Relaxed crystal structures

Sc3SeS2 (P-3m1), relaxed in r2SCAN:
{"group": "P-3m1", "cell": {"a": 3.742, "c": 9.168}, "sites": [["Se", "1a", 0, 0, 0], ["Sc", "2d", "1/3", "2/3", 0.1852], ["S", "2d", "1/3", "2/3", 0.6611], ["Sc", "1b", 0, 0, 0.5]]}

Sc8AsSe7 (Fm-3m), relaxed in r2SCAN:
{"group": "Fm-3m", "cell": {"a": 10.933}, "sites": [["As", "4a", 0, 0, 0], ["Se", "4b", 0.5, 0.5, 0.5], ["Se", "24d", 0, 0.25, 0.25], ["Sc", "24e", 0.2419, 0, 0], ["Sc", "8c", 0.25, 0.25, 0.25]]}

LuSc3Se4 (Pm-3m), relaxed in r2SCAN:
{"group": "Pm-3m", "cell": {"a": 5.506}, "sites": [["Lu", "1a", 0, 0, 0], ["Sc", "3c", 0, 0.5, 0.5], ["Se", "1b", 0.5, 0.5, 0.5], ["Se", "3d", 0.5, 0, 0]]}

Sc6SeS5 (P-3m1), relaxed in r2SCAN:
{"group": "P-3m1", "cell": {"a": 3.709, "c": 18.252}, "sites": [["Se", "1a", 0, 0, 0], ["Sc", "2d", "1/3", "2/3", 0.0958], ["S", "2d", "1/3", "2/3", 0.8278], ["Sc", "2c", 0, 0, 0.2505], ["S", "2d", "1/3", "2/3", 0.3361], ["Sc", "2d", "1/3", "2/3", 0.5791], ["S", "1b", 0, 0, 0.5]]}

YScSe2 (R-3m), relaxed in PBEsol:
{"group": "R-3m", "cell": {"a": 3.918, "c": 19.237}, "sites": [["Sc", "3a", 0, 0, 0], ["Y", "3b", 0, 0, 0.5], ["Se", "6c", 0, 0, 0.2555]]}

YSc2Se3 (P-3m1), relaxed in PBEsol:
{"group": "P-3m1", "cell": {"a": 3.879, "c": 9.553}, "sites": [["Y", "1a", 0, 0, 0], ["Se", "2d", "1/3", "2/3", 0.1814], ["Sc", "2d", "1/3", "2/3", 0.6602], ["Se", "1b", 0, 0, 0.5]]}

YSc2Se3 (P-3m1), relaxed in r2SCAN:
{"group": "P-3m1", "cell": {"a": 3.93, "c": 9.657}, "sites": [["Y", "1a", 0, 0, 0], ["Se", "2d", "1/3", "2/3", 0.1807], ["Sc", "2d", "1/3", "2/3", 0.66], ["Se", "1b", 0, 0, 0.5]]}

Sc6RuSe2 (P-62m), relaxed in PBEsol:
{"group": "P-62m", "cell": {"a": 7.375, "c": 3.689}, "sites": [["Sc", "3f", 0.249, 0, 0], ["Sc", "3g", 0.5996, 0, 0.5], ["Ru", "1b", 0, 0, 0.5], ["Se", "2c", "1/3", "2/3", 0]]}

YScSe2 (Fd-3m), relaxed in r2SCAN:
{"group": "Fd-3m", "origin": 2, "cell": {"a": 11.227}, "sites": [["Y", "16c", 0, 0, 0], ["Sc", "16d", 0.5, 0.5, 0.5], ["Se", "32e", 0.2553, 0.2553, 0.2553]]}

YScSe2 (R-3m), relaxed in r2SCAN:
{"group": "R-3m", "cell": {"a": 3.968, "c": 19.459}, "sites": [["Y", "3a", 0, 0, 0], ["Sc", "3b", 0, 0, 0.5], ["Se", "6c", 0, 0, 0.2448]]}

ScSe (P63/mmc), relaxed in PBEsol:
{"group": "P6_3/mmc", "cell": {"a": 3.769, "c": 19.176}, "sites": [["Sc", "2a", 0, 0, 0], ["Se", "4f", "1/3", "2/3", 0.082], ["Sc", "4f", "1/3", "2/3", 0.6633], ["Se", "2b", 0, 0, 0.25]]}

Y2Sc3Se5 (R-3m), relaxed in r2SCAN:
{"group": "R-3m", "cell": {"a": 3.943, "c": 48.466}, "sites": [["Sc", "3a", 0, 0, 0], ["Se", "6c", 0, 0, 0.1033], ["Sc", "6c", 0, 0, 0.1983], ["Se", "6c", 0, 0, 0.3017], ["Y", "6c", 0, 0, 0.4007], ["Se", "3b", 0, 0, 0.5]]}

Y2Sc3Se5 (R-3m), relaxed in r2SCAN:
{"group": "R-3m", "cell": {"a": 3.886, "c": 50.081}, "sites": [["Sc", "3a", 0, 0, 0], ["Se", "6c", 0, 0, 0.3643], ["Y", "6c", 0, 0, 0.2671], ["Se", "6c", 0, 0, 0.1031], ["Sc", "6c", 0, 0, 0.1966], ["Se", "3b", 0, 0, 0.5]]}

Y2Sc3Se5 (P3m1), relaxed in r2SCAN:
{"group": "P3m1", "cell": {"a": 3.876, "c": 33.674}, "sites": [["Sc", "1a", 0, 0, 0], ["Se", "1b", "1/3", "2/3", 0.0433], ["Y", "1c", "2/3", "1/3", 0.096], ["Se", "1b", "1/3", "2/3", 0.1533], ["Sc", "1c", "2/3", "1/3", 0.2037], ["Se", "1a", 0, 0, 0.2467], ["Y", "1b", "1/3", "2/3", 0.2994], ["Se", "1a", 0, 0, 0.3566], ["Sc", "1b", "1/3", "2/3", 0.4071], ["Se", "1c", "2/3", "1/3", 0.4501], ["Y", "1a", 0, 0, 0.5027], ["Se", "1c", "2/3", "1/3", 0.5599], ["Sc", "1a", 0, 0, 0.6103], ["Se", "1b", "1/3", "2/3", 0.6536], ["Y", "1c", "2/3", "1/3", 0.7046], ["Se", "1a", 0, 0, 0.7606], ["Sc", "1c", "2/3", "1/3", 0.8111], ["Se", "1b", "1/3", "2/3", 0.8551], ["Sc", "1a", 0, 0, 0.8992], ["Se", "1c", "2/3", "1/3", 0.9497]]}
